Relaxed surfaces of MnAs2O6 (P-31m)

Miller indices refer to the conventional cell with roughly a = 4.8 Å, c = 4.7 Å. A slab's termination, or an adsorbate's site, needn't be the most stable one. Unless it was free, the lattice is the bulk crystal's, which may come from another functional.

A (10-12) slab with H2O added as an adsorbate (32 As, 2 H, 16 Mn and 97 O atoms), relaxed in r2SCAN+U with the first 44 atoms held:
147
Lattice="9.5726 0 0 0 19.2452 0 0 0 22.2028" pbc="T T F"
O 3.956 2.85 5.833
O 3.957 7.669 5.831
O 3.957 12.481 5.833
O 3.958 17.29 5.836
O 1.005 2.02 6.008
O 1.006 6.84 6.002
O 1.005 11.649 6.002
O 1.007 16.46 6.006
O 5.639 0.875 6.495
O 5.638 5.69 6.49
O 5.636 10.502 6.492
O 5.636 15.311 6.497
As 2.377 2.731 6.64
As 2.377 7.548 6.636
As 2.376 12.359 6.636
As 2.377 17.17 6.639
Mn 8.723 2.378 6.92
O 6.615 3.265 6.948
Mn 8.725 7.192 6.916
O 6.614 8.078 6.947
Mn 8.725 12.004 6.919
Mn 8.726 16.814 6.924
O 6.614 12.889 6.953
O 6.614 17.699 6.954
O 1.961 4.203 7.243
O 1.962 9.019 7.243
O 1.959 13.829 7.244
O 1.961 18.642 7.243
As 4.989 2.342 7.29
As 4.988 7.155 7.287
As 4.987 11.966 7.29
As 4.988 16.777 7.293
O 8.026 0.582 7.779
O 8.026 5.394 7.773
O 8.023 10.208 7.774
O 8.024 15.018 7.779
O 3.257 1.781 7.859
As 6.239 4.782 7.928
O 3.256 6.592 7.851
As 6.237 9.594 7.929
O 3.254 11.404 7.853
As 6.236 14.404 7.935
O 3.256 16.217 7.858
As 6.238 19.215 7.935
O 4.704 3.877 8.279
O 4.703 8.687 8.281
O 4.702 13.496 8.285
O 4.703 18.311 8.283
O 9.303 3.285 8.707
O 9.306 8.094 8.712
O 9.306 12.905 8.716
O 9.299 17.716 8.729
O 5.64 1.489 8.8
O 5.64 6.299 8.795
O 5.638 11.108 8.798
O 5.64 15.921 8.801
Mn 2.745 0.009 9.022
Mn 2.751 4.831 9.018
Mn 2.749 9.64 9.023
Mn 2.741 14.452 9.021
O 0.648 0.916 9.277
O 0.649 5.725 9.28
O 0.65 10.533 9.283
O 0.644 15.349 9.289
As 8.627 4.822 9.432
As 8.629 9.63 9.433
As 8.63 14.446 9.439
As 8.63 0.007 9.45
O 6.945 4.164 9.515
O 6.946 8.972 9.515
O 6.948 13.784 9.521
O 6.943 18.601 9.528
As 0.233 2.405 10.249
O 1.919 3.069 10.163
O 1.915 7.866 10.181
O 1.917 12.676 10.182
O 1.917 17.479 10.169
As 0.231 7.211 10.259
As 0.231 12.023 10.261
As 0.229 16.842 10.28
O 8.21 1.503 10.416
O 8.208 6.311 10.41
O 8.211 11.117 10.413
O 8.209 15.931 10.429
Mn 6.114 2.377 10.676
Mn 6.112 7.201 10.671
Mn 6.116 12.01 10.674
Mn 6.122 16.827 10.68
O 3.213 0.926 10.893
O 3.22 5.726 10.903
O 3.219 10.536 10.903
O 3.231 15.335 10.891
O 9.129 3.943 10.974
O 9.127 8.748 10.981
O 9.128 13.558 10.985
O 9.138 18.387 11.007
O 4.156 3.334 11.423
O 4.156 8.148 11.419
O 4.164 12.952 11.418
O 4.171 17.765 11.368
As 2.611 2.442 11.748
As 2.638 16.856 11.746
O 5.602 5.433 11.846
As 2.62 7.244 11.768
O 5.604 10.242 11.845
As 2.623 12.054 11.768
O 5.617 15.047 11.841
O 5.572 0.627 11.872
O 0.834 1.84 11.895
O 0.834 6.631 11.921
O 0.836 11.444 11.922
O 0.852 16.245 11.919
As 3.848 0.035 12.379
As 3.871 4.872 12.409
As 3.871 9.681 12.41
As 3.884 14.487 12.404
O 6.905 3.01 12.45
O 6.898 7.817 12.456
O 6.908 12.622 12.459
O 6.89 17.458 12.476
O 2.244 3.949 12.749
O 2.254 13.57 12.749
O 2.278 18.361 12.72
Mn 0.13 4.831 12.772
O 2.245 8.758 12.751
Mn 0.133 9.649 12.774
Mn 0.144 14.458 12.772
Mn 0.023 0.121 12.879
As 6.484 4.478 13.058
As 6.483 9.289 13.06
As 6.494 14.096 13.06
As 6.421 18.905 13.102
O 3.201 1.516 13.199
O 3.222 6.336 13.208
O 3.222 11.146 13.208
O 3.246 15.957 13.191
O 7.853 5.188 13.697
O 7.854 9.996 13.698
O 7.864 14.806 13.697
O 7.723 0.401 13.81
O 4.904 4.354 13.867
O 4.905 9.169 13.868
O 4.915 13.977 13.866
O 4.829 18.756 13.861
H 1.908 1.141 14.402
O 0.977 0.929 14.632
H 0.958 0.553 15.516

A (10-12) slab with NH3 added as an adsorbate (32 As, 3 H, 16 Mn, 1 N and 96 O atoms), relaxed in r2SCAN+U with the first 44 atoms held:
148
Lattice="9.5726 0 0 0 19.2452 0 0 0 22.2028" pbc="T T F"
O 3.956 2.85 5.833
O 3.957 7.669 5.831
O 3.957 12.481 5.833
O 3.958 17.29 5.836
O 1.005 2.02 6.008
O 1.006 6.84 6.002
O 1.005 11.649 6.002
O 1.007 16.46 6.006
O 5.639 0.875 6.495
O 5.638 5.69 6.49
O 5.636 10.502 6.492
O 5.636 15.311 6.497
As 2.377 2.731 6.64
As 2.377 7.548 6.636
As 2.376 12.359 6.636
As 2.377 17.17 6.639
Mn 8.723 2.378 6.92
O 6.615 3.265 6.948
Mn 8.725 7.192 6.916
O 6.614 8.078 6.947
Mn 8.725 12.004 6.919
Mn 8.726 16.814 6.924
O 6.614 12.889 6.953
O 6.614 17.699 6.954
O 1.961 4.203 7.243
O 1.962 9.019 7.243
O 1.959 13.829 7.244
O 1.961 18.642 7.243
As 4.989 2.342 7.29
As 4.988 7.155 7.287
As 4.987 11.966 7.29
As 4.988 16.777 7.293
O 8.026 0.582 7.779
O 8.026 5.394 7.773
O 8.023 10.208 7.774
O 8.024 15.018 7.779
O 3.257 1.781 7.859
As 6.239 4.782 7.928
O 3.256 6.592 7.851
As 6.237 9.594 7.929
O 3.254 11.404 7.853
As 6.236 14.404 7.935
O 3.256 16.217 7.858
As 6.238 19.215 7.935
O 4.704 3.877 8.279
O 4.703 8.687 8.281
O 4.703 13.496 8.286
O 4.703 18.311 8.282
O 9.301 3.284 8.711
O 9.307 8.095 8.71
O 9.307 12.905 8.715
O 9.3 17.716 8.729
O 5.639 1.489 8.799
O 5.64 6.3 8.794
O 5.638 11.108 8.798
O 5.641 15.921 8.802
Mn 2.745 0.009 9.021
Mn 2.75 4.827 9.02
Mn 2.75 9.64 9.022
Mn 2.743 14.452 9.019
O 0.646 0.916 9.282
O 0.65 5.725 9.281
O 0.652 10.534 9.282
O 0.645 15.349 9.287
As 8.627 4.821 9.432
As 8.63 9.632 9.432
As 8.631 14.447 9.438
As 8.63 0.006 9.451
O 6.943 4.166 9.516
O 6.947 8.973 9.515
O 6.949 13.784 9.521
O 6.943 18.601 9.528
O 1.911 3.069 10.171
O 1.916 7.869 10.18
O 1.92 12.677 10.181
O 1.922 17.476 10.163
As 0.228 2.403 10.257
As 0.231 7.213 10.257
As 0.234 12.024 10.259
As 0.233 16.842 10.279
O 8.205 1.501 10.418
O 8.209 6.312 10.41
O 8.213 11.118 10.413
O 8.212 15.931 10.43
Mn 6.107 2.381 10.675
Mn 6.113 7.202 10.67
Mn 6.121 12.01 10.673
Mn 6.128 16.833 10.685
O 3.205 0.925 10.884
O 3.216 5.729 10.902
O 3.222 10.537 10.902
O 3.24 15.332 10.888
O 9.122 3.945 10.976
O 9.127 8.749 10.979
O 9.13 13.557 10.984
O 9.143 18.384 11.006
O 4.15 3.34 11.419
O 4.158 8.149 11.418
O 4.17 12.951 11.418
O 4.18 17.766 11.358
As 2.651 16.856 11.737
As 2.607 2.438 11.755
O 5.599 5.436 11.845
As 2.621 7.247 11.766
O 5.607 10.242 11.845
As 2.627 12.055 11.767
O 5.626 15.049 11.842
O 5.568 0.632 11.862
O 0.824 1.842 11.909
O 0.833 6.639 11.92
O 0.839 11.446 11.922
O 0.861 16.243 11.916
As 3.845 0.043 12.372
O 6.901 3.013 12.449
As 3.866 4.872 12.408
As 3.874 9.682 12.41
As 3.893 14.486 12.403
O 6.901 7.816 12.456
O 6.914 12.621 12.459
O 6.9 17.476 12.479
O 2.26 13.57 12.748
O 2.291 18.353 12.714
O 2.239 3.952 12.753
Mn 0.125 4.847 12.76
O 2.247 8.761 12.75
Mn 0.135 9.65 12.771
Mn 0.152 14.458 12.767
Mn 0.025 0.099 12.884
As 6.48 4.482 13.057
As 6.486 9.288 13.06
As 6.502 14.095 13.059
As 6.415 18.922 13.101
O 3.206 1.521 13.188
O 3.22 6.338 13.207
O 3.226 11.147 13.207
O 3.255 15.956 13.186
O 7.851 5.185 13.702
O 7.857 9.994 13.699
O 7.872 14.806 13.696
O 7.704 0.433 13.814
O 4.902 4.358 13.867
O 4.907 9.169 13.868
O 4.923 13.976 13.866
O 4.824 18.761 13.853
H 1.754 1.052 14.672
N 0.942 0.458 14.834
H 1.301 18.854 15.258
H 0.33 0.906 15.508

A (10-12) slab with NH3 added as an adsorbate (32 As, 3 H, 16 Mn, 1 N and 96 O atoms), relaxed in r2SCAN+U with the first 44 atoms held:
148
Lattice="9.5726 0 0 0 19.2452 0 0 0 22.2028" pbc="T T F"
O 3.956 2.85 5.833
O 3.957 7.669 5.831
O 3.957 12.481 5.833
O 3.958 17.29 5.836
O 1.005 2.02 6.008
O 1.006 6.84 6.002
O 1.005 11.649 6.002
O 1.007 16.46 6.006
O 5.639 0.875 6.495
O 5.638 5.69 6.49
O 5.636 10.502 6.492
O 5.636 15.311 6.497
As 2.377 2.731 6.64
As 2.377 7.548 6.636
As 2.376 12.359 6.636
As 2.377 17.17 6.639
Mn 8.723 2.378 6.92
O 6.615 3.265 6.948
Mn 8.725 7.192 6.916
O 6.614 8.078 6.947
Mn 8.725 12.004 6.919
Mn 8.726 16.814 6.924
O 6.614 12.889 6.953
O 6.614 17.699 6.954
O 1.961 4.203 7.243
O 1.962 9.019 7.243
O 1.959 13.829 7.244
O 1.961 18.642 7.243
As 4.989 2.342 7.29
As 4.988 7.155 7.287
As 4.987 11.966 7.29
As 4.988 16.777 7.293
O 8.026 0.582 7.779
O 8.026 5.394 7.773
O 8.023 10.208 7.774
O 8.024 15.018 7.779
O 3.257 1.781 7.859
As 6.239 4.782 7.928
O 3.256 6.592 7.851
As 6.237 9.594 7.929
O 3.254 11.404 7.853
As 6.236 14.404 7.935
O 3.256 16.217 7.858
As 6.238 19.215 7.935
O 4.704 3.877 8.28
O 4.703 8.687 8.281
O 4.703 13.496 8.286
O 4.703 18.311 8.282
O 9.3 3.283 8.712
O 9.307 8.094 8.711
O 9.307 12.904 8.715
O 9.3 17.715 8.728
O 5.64 1.489 8.799
O 5.64 6.3 8.794
O 5.638 11.108 8.798
O 5.641 15.921 8.802
Mn 2.743 0.01 9.022
Mn 2.748 4.828 9.02
Mn 2.75 9.64 9.022
Mn 2.744 14.453 9.019
O 0.645 0.916 9.284
O 0.649 5.725 9.281
O 0.652 10.534 9.282
O 0.645 15.348 9.287
As 8.627 4.821 9.432
As 8.629 9.631 9.432
As 8.631 14.446 9.438
As 8.629 0.006 9.451
O 6.943 4.166 9.516
O 6.947 8.973 9.515
O 6.949 13.783 9.521
O 6.943 18.6 9.528
O 1.909 3.068 10.176
O 1.916 7.868 10.18
O 1.92 12.676 10.181
O 1.922 17.475 10.162
As 0.226 2.402 10.26
As 0.231 7.213 10.257
As 0.234 12.023 10.259
As 0.234 16.841 10.278
O 8.204 1.5 10.418
O 8.209 6.312 10.41
O 8.212 11.118 10.413
O 8.213 15.93 10.43
Mn 6.105 2.381 10.675
Mn 6.112 7.2 10.67
Mn 6.121 12.01 10.673
Mn 6.129 16.832 10.687
O 3.202 0.925 10.886
O 3.215 5.727 10.903
O 3.222 10.536 10.902
O 3.24 15.331 10.888
O 9.121 3.945 10.977
O 9.128 8.749 10.979
O 9.13 13.557 10.983
O 9.143 18.383 11.006
O 4.147 3.338 11.424
O 4.158 8.148 11.418
O 4.17 12.951 11.418
O 4.18 17.766 11.359
As 2.65 16.854 11.736
As 2.603 2.437 11.761
O 5.597 5.435 11.847
As 2.621 7.246 11.767
O 5.607 10.242 11.845
As 2.627 12.054 11.766
O 5.625 15.05 11.844
O 5.564 0.634 11.865
O 0.82 1.839 11.913
O 0.833 6.638 11.921
O 0.839 11.445 11.921
O 0.861 16.242 11.915
As 3.843 0.041 12.372
O 6.901 3.014 12.448
As 3.863 4.87 12.41
As 3.873 9.681 12.41
As 3.891 14.485 12.404
O 6.901 7.816 12.455
O 6.915 12.621 12.459
O 6.905 17.482 12.477
O 2.26 13.569 12.748
O 2.289 18.35 12.712
O 2.237 3.951 12.756
Mn 0.121 4.847 12.761
O 2.247 8.761 12.75
Mn 0.133 9.651 12.771
Mn 0.151 14.458 12.766
Mn 0.023 0.088 12.881
As 6.478 4.481 13.058
As 6.485 9.288 13.06
As 6.502 14.095 13.06
As 6.414 18.924 13.102
O 3.197 1.514 13.194
O 3.219 6.338 13.208
O 3.226 11.146 13.207
O 3.254 15.955 13.187
O 7.848 5.185 13.703
O 7.856 9.994 13.699
O 7.872 14.806 13.696
O 7.7 0.436 13.816
O 4.901 4.357 13.869
O 4.907 9.168 13.868
O 4.922 13.974 13.866
O 4.823 18.758 13.854
H 1.742 0.98 14.717
N 0.913 0.402 14.85
H 1.236 18.787 15.279
H 0.288 0.857 15.505

A (10-12) slab (32 As, 16 Mn and 96 O atoms), relaxed in r2SCAN+U with the first 44 atoms held:
144
Lattice="9.5726 0 0 0 19.2452 0 0 0 22.2028" pbc="T T F"
O 3.956 2.85 5.833
O 3.957 7.669 5.831
O 3.957 12.481 5.833
O 3.958 17.29 5.836
O 1.005 2.02 6.008
O 1.006 6.84 6.002
O 1.005 11.649 6.002
O 1.007 16.46 6.006
O 5.639 0.875 6.495
O 5.638 5.69 6.49
O 5.636 10.502 6.492
O 5.636 15.311 6.497
As 2.377 2.731 6.64
As 2.377 7.548 6.636
As 2.376 12.359 6.636
As 2.377 17.17 6.639
Mn 8.723 2.378 6.92
O 6.615 3.265 6.948
Mn 8.725 7.192 6.916
O 6.614 8.078 6.947
Mn 8.725 12.004 6.919
Mn 8.726 16.814 6.924
O 6.614 12.889 6.953
O 6.614 17.699 6.954
O 1.961 4.203 7.243
O 1.962 9.019 7.243
O 1.959 13.829 7.244
O 1.961 18.642 7.243
As 4.989 2.342 7.29
As 4.988 7.155 7.287
As 4.987 11.966 7.29
As 4.988 16.777 7.293
O 8.026 0.582 7.779
O 8.026 5.394 7.773
O 8.023 10.208 7.774
O 8.024 15.018 7.779
O 3.257 1.781 7.859
As 6.239 4.782 7.928
O 3.256 6.592 7.851
As 6.237 9.594 7.929
O 3.254 11.404 7.853
As 6.236 14.404 7.935
O 3.256 16.217 7.858
As 6.238 19.215 7.935
O 4.704 3.876 8.28
O 4.703 8.687 8.281
O 4.702 13.497 8.285
O 4.703 18.31 8.286
O 9.305 3.28 8.715
O 9.306 8.092 8.712
O 9.305 12.903 8.715
O 9.305 17.714 8.718
O 5.642 1.488 8.8
O 5.64 6.299 8.795
O 5.638 11.109 8.797
O 5.639 15.921 8.802
Mn 2.748 0.015 9.026
Mn 2.749 4.828 9.022
Mn 2.749 9.639 9.024
Mn 2.748 14.451 9.025
O 0.65 0.91 9.288
O 0.65 5.722 9.282
O 0.65 10.533 9.283
O 0.65 15.344 9.286
As 8.63 0.007 9.439
As 8.629 4.819 9.434
As 8.629 9.63 9.433
As 8.629 14.44 9.437
O 6.946 4.162 9.515
O 6.946 8.973 9.515
O 6.945 13.784 9.521
O 6.946 18.596 9.522
O 1.913 3.056 10.182
O 1.914 7.867 10.178
O 1.914 12.679 10.181
O 1.914 17.489 10.182
As 0.229 2.401 10.264
As 0.231 7.211 10.259
As 0.231 12.021 10.262
As 0.231 16.832 10.265
O 8.209 1.496 10.417
O 8.209 6.308 10.41
O 8.21 11.118 10.412
O 8.21 15.929 10.417
Mn 6.11 2.391 10.677
Mn 6.11 7.202 10.672
Mn 6.111 12.011 10.675
Mn 6.113 16.825 10.679
O 3.216 0.919 10.904
O 3.22 5.73 10.9
O 3.221 10.542 10.9
O 3.221 15.353 10.902
O 9.126 3.939 10.983
O 9.127 8.748 10.981
O 9.127 13.558 10.984
O 9.127 18.37 10.987
O 4.155 3.342 11.417
O 4.156 8.153 11.414
O 4.157 12.965 11.415
O 4.155 17.777 11.418
O 5.6 0.628 11.849
As 2.62 2.437 11.769
O 5.604 5.435 11.843
As 2.622 7.247 11.765
O 5.604 10.246 11.843
As 2.623 12.058 11.767
O 5.605 15.06 11.846
As 2.622 16.869 11.769
O 0.832 1.826 11.925
O 0.835 6.635 11.92
O 0.836 11.445 11.922
O 0.837 16.254 11.923
As 3.866 0.063 12.412
As 3.871 4.874 12.409
As 3.872 9.685 12.408
As 3.872 14.497 12.41
O 6.899 3.011 12.459
O 6.899 7.82 12.454
O 6.899 12.631 12.456
O 6.899 17.45 12.462
O 2.244 3.954 12.749
O 2.245 8.763 12.746
O 2.247 13.574 12.749
Mn 0.122 0.033 12.781
Mn 0.133 4.84 12.777
Mn 0.134 9.648 12.776
Mn 0.135 14.457 12.779
O 2.243 18.385 12.751
As 6.483 4.484 13.061
As 6.484 9.292 13.059
As 6.484 14.104 13.061
As 6.477 18.921 13.066
O 3.219 1.531 13.208
O 3.223 6.341 13.204
O 3.224 11.151 13.205
O 3.225 15.963 13.207
O 7.846 0.388 13.703
O 7.854 5.195 13.693
O 7.855 10.002 13.692
O 7.855 14.813 13.694
O 4.903 4.363 13.866
O 4.904 9.172 13.865
O 4.904 13.983 13.866
O 4.897 18.797 13.869
